Relaxed structures from a DFT study of a Si dangling bond (backed by two Si and one O) near the interface of HfO2/SiO2 on Si(001)

They can include metastable forms and reference structures, such as a clean host or a free molecule. Learned potentials proposed many of the starting structures, and made any amorphous part.

A reaction's end (H5Hf33O131Si122, net moment 1 μB), relaxed in r2SCAN:
291
Lattice="10.8885 0 0 0 10.8885 0 1.0762 -0.3654 37.9438" pbc="T T T"
O 2.862 2.738 0.123
O 8.327 8.119 0.177
Si 4.043 3.861 0.281
Si 9.47 9.275 0.257
Si 1.601 1.742 0.412
Si 2.013 7.057 0.373
Si 4.11 9.396 0.413
Si 7.209 6.979 0.489
Si 7.52 1.806 0.565
Si 9.189 3.587 0.599
Si 0.25 8.155 1.538
Si 2.833 0.06 1.609
Si 5.682 2.787 1.649
Si 8.492 0.026 1.709
Si 3.038 5.47 1.714
Si 5.641 8.203 1.736
Si 0.11 2.773 1.847
Si 8.315 5.393 1.792
Si 4.277 1.387 2.975
Si 9.791 6.803 2.995
Si 1.536 9.54 2.996
Si 7.042 9.58 3.043
Si 1.569 4.166 3.065
Si 4.351 6.812 3.124
Si 9.792 1.302 3.189
Si 6.933 4.112 3.156
Si 5.636 0.034 4.38
Si 2.934 2.748 4.375
Si 8.356 2.713 4.436
Si 0.222 5.496 4.435
Si 2.92 8.197 4.382
Si 8.41 8.175 4.368
Si 0.263 -0.044 4.493
Si 5.651 5.475 4.533
Si 1.612 1.382 5.79
Si 6.988 1.37 5.781
Si 4.255 4.09 5.804
Si 9.74 4.099 5.771
Si 7.063 6.845 5.806
Si 1.575 6.851 5.779
Si 9.741 9.506 5.798
Si 4.291 9.551 5.762
Si 8.366 0.005 7.116
Si 0.217 2.738 7.132
Si 5.64 2.735 7.135
Si 2.915 5.483 7.138
Si 5.666 8.2 7.138
Si 2.958 0.025 7.157
Si 8.4 5.454 7.158
Si 0.211 8.161 7.159
Si 4.321 1.385 8.525
Si 9.719 1.371 8.479
Si 1.565 4.124 8.494
Si 7.004 4.088 8.491
Si 4.298 6.823 8.498
Si 9.747 6.812 8.536
Si 1.577 9.53 8.491
Si 7.03 9.555 8.509
Si 11.06 -0.025 9.81
Si 2.96 2.791 9.828
Si 5.658 5.453 9.849
Si 5.695 0.029 9.873
Si 8.343 2.715 9.85
Si 11.098 5.451 9.882
Si 2.96 8.201 9.86
Si 8.371 8.181 9.872
Si 1.578 1.36 11.049
Si 9.678 4.094 11.191
Si 1.586 6.838 11.209
Si 6.987 6.824 11.219
Si 4.362 9.549 11.22
Si 7.027 1.363 11.294
Si 4.335 4.107 11.258
Si 9.706 9.546 11.256
Si 2.979 0.109 12.409
Si 11.038 2.612 12.362
Si 2.994 5.538 12.561
Si 8.333 5.463 12.557
Si 5.682 8.185 12.623
Si 11.119 8.203 12.565
Si 8.329 -0.05 12.687
Si 5.675 2.739 12.656
Si 1.565 3.99 13.565
Si 1.678 9.629 13.748
Si 9.79 1.313 13.909
Si 9.7 6.868 13.903
Si 4.277 1.343 13.96
Si 7.013 4.129 14.028
Si 4.255 6.934 14.043
Si 6.999 9.479 14.156
Si 10.872 5.101 14.776
Si 2.596 2.554 15.043
Si 8.73 2.958 15.148
Si 0.567 0.208 15.155
Si 3.288 8.788 15.205
Si 5.092 10.405 15.226
Si 5.845 5.771 15.3
Si 8.221 7.85 15.463
O 1.551 1.437 15.623
O 9.884 4.083 15.611
O 7.058 6.756 15.797
O 1.072 5.81 16.049
H 1.835 5.222 16.235
O 2.889 3.491 16.381
O 8.234 2.207 16.52
H 5.383 -0.065 16.63
O 11.217 10.286 16.576
O 5.092 5.403 16.715
O 2.493 8.649 16.684
H 0.56 5.985 16.897
O 8.912 8.079 16.963
Si 1.307 9.39 17.524
O 6.484 3.552 17.867
O 10.215 5.954 17.945
Si 7.874 2.737 17.998
Si 2.594 3.369 17.976
Si 5.327 4.65 18.112
O 1.084 3.984 18.185
Si 9.805 7.543 18.202
O 11.234 8.287 18.229
O 2.703 1.865 18.507
O 9.211 3.549 18.503
O 3.848 4.178 18.633
Si 10.509 4.509 18.71
O 1.992 10.253 18.712
O 7.483 1.535 18.98
O 5.954 5.567 19.292
Si 2.1 0.761 19.518
O 9.028 7.69 19.637
O 0.606 1.306 19.889
O 6.696 10.088 19.977
Si 7.565 0.56 20.253
O 10.684 4.822 20.262
O 9.165 0.27 20.419
Si 6.384 5.197 20.814
O 2.973 0.615 20.862
Si 10.421 1.046 21.048
O 7.824 4.536 21.096
Si 9.209 7.985 21.235
Hf 6.007 8.82 21.305
O 5.281 4.165 21.441
O 6.385 6.674 21.506
O 10.373 8.96 21.578
O 7.115 1.213 21.652
O 3.258 5.771 21.661
O 10.05 2.428 21.888
Hf 9.693 4.463 21.877
O 4.157 8.245 21.871
O 7.865 8.578 22.044
O 9.326 6.589 22.104
O 1.559 7.71 22.143
O 2.849 3.158 22.169
Si 3.887 4.379 22.198
O 11.067 0.29 22.329
Si 3.024 7.201 22.367
O 5.408 10.29 22.573
Hf 3.157 1.051 22.788
Hf 0.703 9.243 23.119
O 11.292 4.821 23.158
Hf 7.578 6.657 23.343
O 2.594 9.97 23.276
Hf 6.591 0.863 23.537
O 4.912 1.969 23.578
O 1.598 1.824 23.737
O 6.473 5.024 23.82
O 3.84 4.615 23.854
Hf 10.447 1.546 23.962
O 8.421 2.004 24.003
O 8.861 4.876 23.956
O 3.354 7.224 24.041
O 5.883 7.633 24.044
Hf 4.444 9.212 24.127
Hf 1.848 3.839 24.186
Hf 10.433 6.051 24.739
O 11.47 7.841 24.656
O 10.639 10.609 24.73
O 8.732 7.467 24.793
O 6.228 10.163 24.89
Hf 7.502 3.619 25.021
Hf 5.043 5.936 24.989
O 3.722 0.346 25.051
O 11.006 3.075 25.264
O 6.589 1.686 25.542
O 1.382 5.493 25.471
Hf 4.546 2.206 25.723
O 2.724 3.019 25.904
O 5.588 4.021 25.928
Hf 2.162 7.328 26.014
O 3.721 8.785 26.026
O 6.704 6.28 26.324
O 3.762 6.035 26.508
O 8.607 9.78 26.524
O 9.793 6.006 26.61
Hf 6.822 -0.235 26.761
O 1.46 0.782 26.844
Hf 8.301 7.597 26.792
Hf 10.526 10.428 26.794
O 7.999 3.769 26.909
O 1.286 9.128 26.867
Hf 3.024 10.482 26.908
O 9.928 1.459 27.037
Hf 0.943 2.72 27.169
O 4.698 0.896 27.347
O 6.497 8.826 27.557
Hf 6.514 4.926 27.9
O 9.977 7.956 28.021
O 1.953 6.916 28.071
O 7.269 1.144 28.19
O 10.393 3.923 28.202
O 2.246 3.801 28.32
Hf 8.881 2.503 28.383
O 4.911 3.678 28.454
Hf 3.384 5.481 28.499
O 8.027 6.185 28.55
Hf 9.96 5.862 28.758
O 5.229 6.399 28.847
O 2.777 9.733 28.866
O 10.626 10.343 28.872
Hf 0.839 8.52 28.981
Hf 5.603 1.889 29.211
O 0.93 1.876 29.342
O 7.305 3.481 29.406
Hf 5.767 8.341 29.393
O 5.414 10.499 29.661
O 3.73 1.519 29.892
O 11.076 6.944 30.11
Hf 2.359 2.981 30.205
O 9.285 1.89 30.272
O 2.909 5.121 30.381
O 7.383 8.215 30.368
Hf 3.609 10.376 30.524
Hf 10.904 0.498 30.588
O 9.543 4.677 30.737
O 4.406 8.484 30.887
O 0.924 9.371 30.885
O 5.854 2.512 31.238
Hf 7.933 3.256 31.402
O 1.946 0.869 31.601
O 1.057 3.697 31.654
Si 7.715 8.411 31.939
Si 10.58 4.515 31.959
O 3.506 3.389 32.069
O 7.072 4.937 32.073
Hf 11.169 7.878 32.147
O 9.177 7.847 32.193
O 9.884 0.101 32.274
O 2.399 7.221 32.257
O 7.468 9.958 32.311
Si 4.834 2.606 32.515
Hf 2.519 5.193 32.467
O 7.811 1.712 32.621
O 11.24 5.825 32.621
O 3.206 9.845 32.694
O 6.503 7.597 32.754
Si 8.412 0.253 32.924
O 4.26 1.119 32.872
O 4.725 5.953 32.943
Si 2.745 0.484 32.993
Hf 4.057 7.962 32.964
O 9.756 3.604 33.059
Si 6.376 5.945 33.094
O 5.444 3.319 33.846
O 11.192 8.731 33.929
O 1.922 0.786 34.311
O 2.44 5.21 34.424
O 8.264 0.075 34.545
O 7.186 5.842 34.505
Si 9.98 3.448 34.726
O 3.413 7.627 34.814
O 11.507 2.892 35.057
O 8.782 2.52 35.245
O 9.254 7.475 35.232
O 3.486 2.545 35.316
O 9.637 4.924 35.273
Si 1.954 1.965 35.441
Si 5.113 2.802 35.378
Si 2.44 6.463 35.447
Si 10.75 8.149 35.364
O 6.197 1.572 35.516
Si 8.483 6.068 35.474
Si 7.811 1.249 35.561
O 11.819 6.988 35.72
O 5.442 3.811 36.615
O 10.807 9.232 36.6
O 1.862 1.277 36.903
O 2.867 5.898 36.907
O 7.864 6.001 36.971
O 8.162 0.792 37.058
H 5.834 9.604 37.145
H 10.744 3.64 37.209
O 4.104 7.895 37.873

A reaction's end (H5Hf33O131Si122, net moment 1 μB), relaxed in r2SCAN:
291
Lattice="10.8885 0 0 0 10.8885 0 1.0762 -0.3654 37.9438" pbc="T T T"
O 2.866 2.733 0.122
O 8.329 8.114 0.176
Si 9.473 9.271 0.246
Si 4.046 3.857 0.27
Si 1.604 1.735 0.401
Si 2.017 7.047 0.358
Si 4.115 9.385 0.387
Si 7.524 1.797 0.548
Si 7.212 6.973 0.478
Si 9.194 3.576 0.578
Si 0.256 8.148 1.517
Si 2.839 0.049 1.584
Si 5.688 2.781 1.629
Si 8.496 0.021 1.695
Si 3.042 5.464 1.702
Si 5.642 8.197 1.718
Si 0.112 2.766 1.833
Si 8.321 5.381 1.768
Si 4.283 1.375 2.945
Si 1.572 4.158 3.047
Si 9.799 6.79 2.963
Si 1.543 9.53 2.971
Si 7.044 9.573 3.021
Si 6.941 4.102 3.133
Si 4.356 6.806 3.107
Si 9.796 1.296 3.173
Si 2.94 2.734 4.344
Si 8.418 8.159 4.328
Si 5.638 0.027 4.356
Si 8.359 2.706 4.418
Si 0.223 5.49 4.412
Si 2.922 8.19 4.362
Si 5.659 5.465 4.508
Si 0.27 10.834 4.466
Si 9.745 4.092 5.749
Si 4.295 9.544 5.737
Si 1.621 1.369 5.759
Si 6.987 1.362 5.755
Si 4.261 4.077 5.769
Si 1.573 6.844 5.754
Si 7.079 6.834 5.769
Si 9.742 9.489 5.757
Si 2.961 0.018 7.137
Si 8.367 -0.017 7.072
Si 0.226 2.724 7.098
Si 5.642 2.729 7.113
Si 8.405 5.448 7.14
Si 2.916 5.466 7.098
Si 0.209 8.158 7.134
Si 5.684 8.189 7.095
Si 9.726 1.344 8.421
Si 4.317 6.803 8.433
Si 4.323 1.38 8.506
Si 1.572 4.108 8.461
Si 7.008 4.078 8.471
Si 9.752 6.81 8.515
Si 1.575 9.524 8.468
Si 7.033 9.546 8.476
Si 11.057 -0.02 9.79
Si 8.357 2.677 9.798
Si 2.961 2.783 9.821
Si 5.645 5.445 9.823
Si 2.988 8.177 9.793
Si 5.701 0.022 9.85
Si 11.113 5.441 9.851
Si 8.368 8.181 9.855
Si 1.555 1.376 11.046
Si 9.681 4.068 11.129
Si 1.644 6.811 11.149
Si 6.952 6.837 11.186
Si 4.348 9.539 11.173
Si 9.702 9.555 11.239
Si 7.038 1.353 11.27
Si 4.33 4.109 11.255
Si 2.952 0.081 12.386
Si 11.056 2.66 12.397
Si 8.284 5.411 12.46
Si 11.18 8.194 12.451
Si 5.686 2.725 12.64
Si 2.985 5.515 12.6
Si 5.653 8.199 12.624
Si 8.332 -0.031 12.709
Si 9.908 6.617 13.565
Si 1.558 4.005 13.678
Si 1.659 9.598 13.744
Si 4.265 1.322 13.908
Si 9.797 1.348 13.92
Si 7.03 4.117 14.01
Si 4.261 6.93 14.065
Si 6.909 9.547 14.157
H 9.367 7.826 14.79
Si 10.974 5.187 14.971
Si 2.628 2.51 15.055
Si 0.554 0.193 15.154
Si 8.765 3.008 15.183
Si 3.247 8.773 15.245
Si 5.027 10.432 15.242
Si 5.923 5.8 15.28
O 1.585 1.377 15.624
O 7.209 6.755 15.645
O 9.875 4.147 15.659
Si 8.119 8.098 15.665
O 0.87 6.198 15.998
O 3.042 3.366 16.385
O 8.216 2.236 16.518
H 5.334 -0.01 16.633
O 11.156 10.257 16.551
O 5.229 5.478 16.725
H 1.378 5.819 16.721
O 2.467 8.69 16.722
O 8.72 8.179 17.187
Si 1.242 9.397 17.545
Si 2.611 3.44 17.942
O 6.512 3.572 17.925
Si 7.9 2.741 18.021
O 1.105 4.117 18.063
Si 5.369 4.696 18.124
O 9.981 5.97 18.083
Si 9.735 7.558 18.303
O 11.166 8.313 18.269
O 9.268 3.493 18.512
O 2.664 1.97 18.576
O 3.861 4.271 18.592
Si 10.509 4.55 18.681
O 1.921 10.329 18.685
O 7.502 1.514 18.973
O 5.978 5.613 19.312
Si 2.057 0.82 19.524
O 8.993 7.77 19.75
O 0.566 1.358 19.906
O 6.705 10.092 20.011
Si 7.561 0.574 20.276
O 10.757 4.752 20.254
O 9.154 0.287 20.489
Si 6.411 5.219 20.828
O 2.938 0.626 20.86
Si 10.415 1.078 21.086
O 7.856 4.56 21.094
Si 9.198 8.029 21.33
Hf 6.02 8.822 21.337
O 5.297 4.192 21.445
O 6.414 6.687 21.539
O 7.081 1.252 21.654
O 3.257 5.787 21.676
O 10.355 9.007 21.675
O 10.043 2.452 21.941
Hf 9.735 4.496 21.862
O 4.169 8.25 21.893
O 7.853 8.602 22.145
O 2.862 3.171 22.166
Si 3.898 4.395 22.2
O 9.344 6.61 22.16
O 1.564 7.74 22.16
O 11.106 0.329 22.349
Si 3.024 7.216 22.384
O 5.408 10.3 22.589
Hf 3.156 1.067 22.778
O 11.308 4.844 23.17
Hf 0.723 9.273 23.164
O 2.619 9.99 23.294
Hf 7.582 6.657 23.385
Hf 6.591 0.872 23.544
O 4.907 1.973 23.591
O 1.62 1.846 23.761
O 6.476 5.019 23.837
O 3.85 4.623 23.859
Hf 10.457 1.568 23.983
O 8.425 1.991 24.028
O 8.87 4.877 23.985
O 3.353 7.233 24.059
O 5.882 7.631 24.076
Hf 4.452 9.223 24.15
Hf 1.862 3.857 24.197
O 11.48 7.854 24.681
O 10.659 10.625 24.747
Hf 10.439 6.06 24.753
O 8.744 7.476 24.823
O 6.238 10.167 24.901
Hf 7.512 3.619 25.032
Hf 5.044 5.936 25.005
O 3.734 0.349 25.086
O 11.014 3.096 25.276
O 1.389 5.503 25.488
O 6.586 1.689 25.555
Hf 4.547 2.211 25.733
O 2.73 3.038 25.92
O 5.595 4.025 25.949
Hf 2.168 7.337 26.03
O 3.727 8.791 26.05
O 6.714 6.283 26.336
O 3.767 6.039 26.524
O 8.617 9.788 26.538
O 9.806 6.012 26.63
Hf 6.834 -0.228 26.767
Hf 8.308 7.603 26.812
Hf 10.535 10.439 26.805
O 1.469 0.794 26.862
O 8.006 3.77 26.922
O 1.292 9.138 26.887
Hf 3.032 10.491 26.927
O 9.935 1.47 27.04
Hf 0.951 2.732 27.175
O 4.702 0.912 27.371
O 6.505 8.833 27.566
Hf 6.519 4.929 27.907
O 9.98 7.961 28.043
O 1.96 6.923 28.089
O 7.278 1.147 28.2
O 10.399 3.926 28.216
O 2.248 3.808 28.335
Hf 8.888 2.507 28.391
O 4.912 3.688 28.473
Hf 3.391 5.486 28.51
O 8.032 6.185 28.564
Hf 9.965 5.865 28.767
O 5.234 6.405 28.858
O 2.78 9.737 28.887
O 10.629 10.351 28.883
Hf 0.843 8.525 28.992
Hf 5.606 1.894 29.212
O 0.931 1.881 29.355
O 7.307 3.48 29.413
Hf 5.771 8.345 29.397
O 5.421 10.5 29.671
O 3.736 1.521 29.905
O 11.083 6.943 30.125
Hf 2.363 2.981 30.211
O 9.286 1.894 30.285
O 2.915 5.124 30.393
O 7.387 8.211 30.372
Hf 3.621 10.38 30.535
Hf 10.906 0.502 30.596
O 9.542 4.679 30.745
O 4.412 8.484 30.898
O 0.917 9.373 30.897
O 5.855 2.513 31.243
Hf 7.933 3.255 31.404
O 1.949 0.868 31.609
O 1.057 3.698 31.659
Si 7.714 8.41 31.942
Si 10.579 4.514 31.964
O 3.503 3.387 32.08
O 7.072 4.939 32.072
Hf 11.167 7.875 32.146
O 9.174 7.848 32.205
O 9.883 0.103 32.282
O 2.397 7.221 32.263
O 7.465 9.959 32.309
Si 4.834 2.605 32.516
Hf 2.516 5.193 32.467
O 7.807 1.713 32.631
O 11.237 5.822 32.632
O 3.209 9.844 32.705
O 6.502 7.598 32.759
Si 8.408 0.253 32.922
O 4.263 1.119 32.881
O 4.724 5.951 32.946
Si 2.747 0.482 32.998
Hf 4.057 7.96 32.965
O 9.755 3.599 33.062
Si 6.374 5.945 33.092
O 5.446 3.32 33.847
O 11.198 8.73 33.931
O 1.922 0.783 34.315
O 2.436 5.202 34.426
O 8.258 0.067 34.544
O 7.185 5.839 34.502
Si 9.978 3.443 34.724
O 3.413 7.622 34.819
O 11.505 2.889 35.058
O 9.256 7.471 35.233
O 3.485 2.546 35.319
O 8.783 2.514 35.252
O 9.636 4.918 35.276
Si 1.953 1.965 35.437
Si 5.112 2.802 35.373
Si 2.438 6.457 35.443
Si 10.752 8.145 35.359
O 6.194 1.571 35.52
Si 8.484 6.065 35.466
Si 7.807 1.244 35.554
O 11.82 6.986 35.729
O 5.441 3.813 36.61
O 10.805 9.232 36.594
O 1.86 1.275 36.899
O 2.865 5.882 36.902
O 7.86 5.998 36.963
O 8.157 0.777 37.05
H 5.841 9.589 37.119
H 10.759 3.632 37.193
O 4.111 7.881 37.857

A reaction's end (H5Hf33O131Si122, net moment 1 μB), relaxed in HSE06:
291
Lattice="10.8885 0 0 0 10.8885 0 1.0762 -0.3654 37.9438" pbc="T T T"
O 2.857 2.719 0.168
O 8.321 8.109 0.219
Si 4.036 3.841 0.29
Si 9.466 9.259 0.262
Si 1.598 1.721 0.425
Si 2.008 7.048 0.371
Si 4.106 9.388 0.427
Si 7.202 6.968 0.497
Si 7.511 1.791 0.577
Si 9.178 3.568 0.622
Si 0.245 8.141 1.541
Si 2.829 0.048 1.624
Si 8.487 0.01 1.712
Si 5.675 2.774 1.66
Si 3.029 5.457 1.713
Si 5.634 8.19 1.745
Si 8.306 5.381 1.801
Si 0.103 2.755 1.857
Si 4.272 1.374 2.98
Si 9.786 6.79 2.994
Si 1.528 9.525 2.999
Si 7.036 9.568 3.044
Si 1.562 4.155 3.065
Si 4.342 6.797 3.124
Si 9.783 1.287 3.191
Si 6.924 4.099 3.16
Si 5.631 0.022 4.38
Si 2.928 2.737 4.372
Si 8.349 2.701 4.433
Si 0.213 5.485 4.434
Si 2.912 8.184 4.38
Si 8.405 8.162 4.363
Si 5.642 5.463 4.532
Si 0.256 10.831 4.491
Si 1.605 1.37 5.781
Si 6.98 1.36 5.776
Si 4.248 4.078 5.798
Si 9.731 4.087 5.765
Si 1.566 6.843 5.775
Si 7.057 6.834 5.797
Si 4.284 9.539 5.755
Si 9.733 9.494 5.79
Si 2.95 0.016 7.148
Si 8.361 -0.005 7.105
Si 0.211 2.725 7.122
Si 5.636 2.728 7.13
Si 2.906 5.47 7.125
Si 5.66 8.188 7.127
Si 8.391 5.445 7.152
Si 0.204 8.156 7.155
Si 4.311 1.378 8.512
Si 9.714 1.36 8.466
Si 1.555 4.114 8.48
Si 6.997 4.081 8.489
Si 4.29 6.808 8.479
Si 9.742 6.803 8.525
Si 1.568 9.529 8.487
Si 7.025 9.544 8.493
Si 11.054 -0.021 9.817
Si 8.349 2.71 9.842
Si 2.948 2.784 9.821
Si 5.642 5.444 9.847
Si 2.948 8.179 9.841
Si 5.692 0.025 9.853
Si 11.094 5.442 9.876
Si 8.363 8.17 9.862
Si 1.556 1.385 11.063
Si 9.683 4.087 11.192
Si 1.581 6.823 11.204
Si 6.983 6.811 11.208
Si 4.352 9.535 11.179
Si 9.703 9.53 11.246
Si 7.024 1.362 11.27
Si 4.304 4.107 11.256
Si 2.965 0.085 12.377
Si 11.062 2.665 12.431
Si 5.666 2.733 12.633
Si 2.96 5.523 12.592
Si 8.333 5.46 12.568
Si 5.679 8.183 12.61
Si 11.107 8.174 12.564
Si 8.327 -0.044 12.666
Si 1.532 4.06 13.717
Si 1.666 9.613 13.724
Si 4.275 1.31 13.902
Si 9.78 1.313 13.899
Si 9.73 6.821 13.92
Si 6.993 4.12 14.012
Si 4.252 6.927 14.027
Si 7.005 9.48 14.126
Si 2.631 2.519 15.044
Si 0.56 0.193 15.14
Si 10.905 5.175 15.065
Si 8.691 2.934 15.152
Si 3.277 8.782 15.192
Si 5.096 10.398 15.2
Si 5.848 5.782 15.296
Si 8.243 7.856 15.441
O 1.56 1.407 15.573
O 9.796 4.067 15.603
O 7.049 6.789 15.755
O 3.078 3.315 16.387
O 8.174 2.166 16.499
O 11.217 10.267 16.544
H 5.372 -0.07 16.607
O 5.112 5.452 16.718
O 2.511 8.681 16.669
O 8.911 8.113 16.929
Si 1.305 9.391 17.518
O 6.498 3.582 17.823
Si 2.593 3.383 17.928
O 10.102 5.953 17.924
Si 7.885 2.754 17.978
O 1.088 4.014 18.041
Si 5.311 4.629 18.083
Si 9.814 7.532 18.161
O 11.239 8.284 18.2
O 9.242 3.536 18.417
H 5.618 8.581 18.519
O 2.669 1.911 18.553
O 3.837 4.2 18.605
Si 10.525 4.536 18.611
O 1.981 10.286 18.678
O 7.475 1.61 19.005
H 5.486 7.106 19.133
O 5.928 5.556 19.282
O 5.29 8.071 19.266
Si 2.075 0.779 19.523
O 9.028 7.75 19.588
O 0.576 1.294 19.891
O 6.671 10.207 19.989
O 10.704 4.764 20.185
Si 7.547 0.642 20.284
O 9.135 0.317 20.44
Si 6.373 5.168 20.827
O 2.94 0.605 20.863
Si 10.404 1.066 21.061
O 7.817 4.52 21.054
Si 9.169 8 21.193
Hf 5.94 8.824 21.199
O 5.257 4.143 21.421
O 6.335 6.64 21.506
O 10.328 8.951 21.611
O 7.102 1.301 21.675
O 3.272 5.789 21.674
Hf 9.716 4.493 21.818
O 10.054 2.448 21.904
O 9.281 6.587 22.038
O 4.165 8.26 22.021
O 7.798 8.559 21.96
O 1.561 7.724 22.149
O 2.831 3.169 22.17
Si 3.876 4.38 22.201
O 11.033 0.292 22.334
Si 3.01 7.197 22.412
O 5.339 10.343 22.548
Hf 3.151 1.034 22.789
O 11.277 4.834 23.14
Hf 0.68 9.247 23.129
Hf 7.552 6.66 23.318
O 2.561 9.983 23.3
Hf 6.549 0.869 23.524
O 4.879 1.988 23.588
O 1.587 1.828 23.726
O 6.465 5.022 23.823
O 3.833 4.611 23.852
O 8.849 4.881 23.925
Hf 10.434 1.556 23.957
O 8.41 2.001 24.023
O 3.324 7.194 24.079
O 5.876 7.607 24.083
Hf 4.452 9.199 24.097
Hf 1.835 3.838 24.175
Hf 10.414 6.042 24.731
O 11.45 7.836 24.657
O 10.63 10.619 24.733
O 8.717 7.45 24.776
O 6.233 10.152 24.865
Hf 7.5 3.62 25.013
Hf 5.035 5.922 25.003
O 3.723 0.352 25.06
O 10.998 3.082 25.257
O 6.564 1.681 25.528
O 1.362 5.492 25.462
Hf 4.529 2.208 25.716
O 2.704 3.024 25.896
O 5.584 4.018 25.934
Hf 2.151 7.325 26.008
O 3.697 8.789 26.008
O 6.696 6.27 26.341
O 3.748 6.032 26.52
O 8.605 9.77 26.521
O 9.768 6 26.604
Hf 6.821 -0.238 26.735
Hf 8.293 7.585 26.779
Hf 10.524 10.434 26.786
O 1.454 0.782 26.851
O 7.98 3.755 26.912
O 1.273 9.126 26.871
Hf 3.018 10.476 26.898
O 9.929 1.463 27.04
Hf 0.933 2.72 27.16
O 4.685 0.9 27.35
O 6.493 8.835 27.558
Hf 6.506 4.92 27.904
O 9.971 7.934 28.018
O 1.939 6.908 28.072
O 7.256 1.137 28.176
O 10.379 3.917 28.204
O 2.234 3.792 28.326
Hf 8.866 2.497 28.377
O 4.904 3.677 28.469
Hf 3.372 5.476 28.498
O 8.02 6.175 28.555
Hf 9.951 5.862 28.745
O 5.213 6.402 28.853
O 2.772 9.722 28.864
O 10.617 10.331 28.868
Hf 0.829 8.514 28.971
Hf 5.59 1.873 29.203
O 0.919 1.871 29.363
O 7.293 3.462 29.412
Hf 5.763 8.345 29.389
O 5.396 10.494 29.659
O 3.723 1.511 29.904
O 11.059 6.942 30.112
Hf 2.353 2.975 30.206
O 9.262 1.868 30.267
O 2.891 5.108 30.383
O 7.372 8.23 30.376
Hf 3.594 10.37 30.521
Hf 10.888 0.488 30.58
O 9.54 4.642 30.768
O 4.409 8.488 30.897
O 0.912 9.361 30.879
O 5.853 2.488 31.249
Hf 7.925 3.239 31.398
O 1.939 0.849 31.611
O 1.065 3.687 31.672
Si 7.715 8.413 31.941
Si 10.585 4.494 31.98
O 3.513 3.39 32.066
O 7.074 4.918 32.097
Hf 11.164 7.865 32.134
O 9.175 7.851 32.192
O 9.882 0.095 32.278
O 2.402 7.214 32.261
O 7.468 9.954 32.334
Si 4.828 2.594 32.516
Hf 2.519 5.189 32.462
O 7.824 1.71 32.64
O 11.245 5.815 32.617
O 3.209 9.841 32.702
O 6.515 7.589 32.758
Si 8.417 0.249 32.932
O 4.244 1.12 32.89
Si 2.738 0.473 32.998
O 4.737 5.956 32.955
Hf 4.061 7.957 32.957
O 9.788 3.592 33.1
Si 6.385 5.942 33.101
O 5.428 3.3 33.858
O 11.185 8.706 33.933
O 1.92 0.779 34.32
O 2.443 5.214 34.424
O 7.192 5.843 34.516
O 8.273 0.07 34.556
Si 9.993 3.435 34.755
O 3.424 7.629 34.819
O 11.515 2.878 35.109
O 8.802 2.502 35.277
O 9.631 4.903 35.312
O 9.265 7.453 35.259
O 3.489 2.516 35.351
Si 5.112 2.779 35.383
Si 2.453 6.466 35.44
Si 10.757 8.132 35.367
O 6.208 1.564 35.526
Si 1.958 1.941 35.459
Si 8.485 6.055 35.486
Si 7.819 1.24 35.568
O 11.837 6.991 35.739
O 5.434 3.779 36.633
O 10.8 9.21 36.613
O 1.871 1.245 36.92
O 2.878 5.902 36.906
O 7.858 5.999 36.984
O 8.151 0.786 37.073
H 10.733 3.624 37.236
H 5.829 9.596 37.163
O 4.096 7.894 37.903
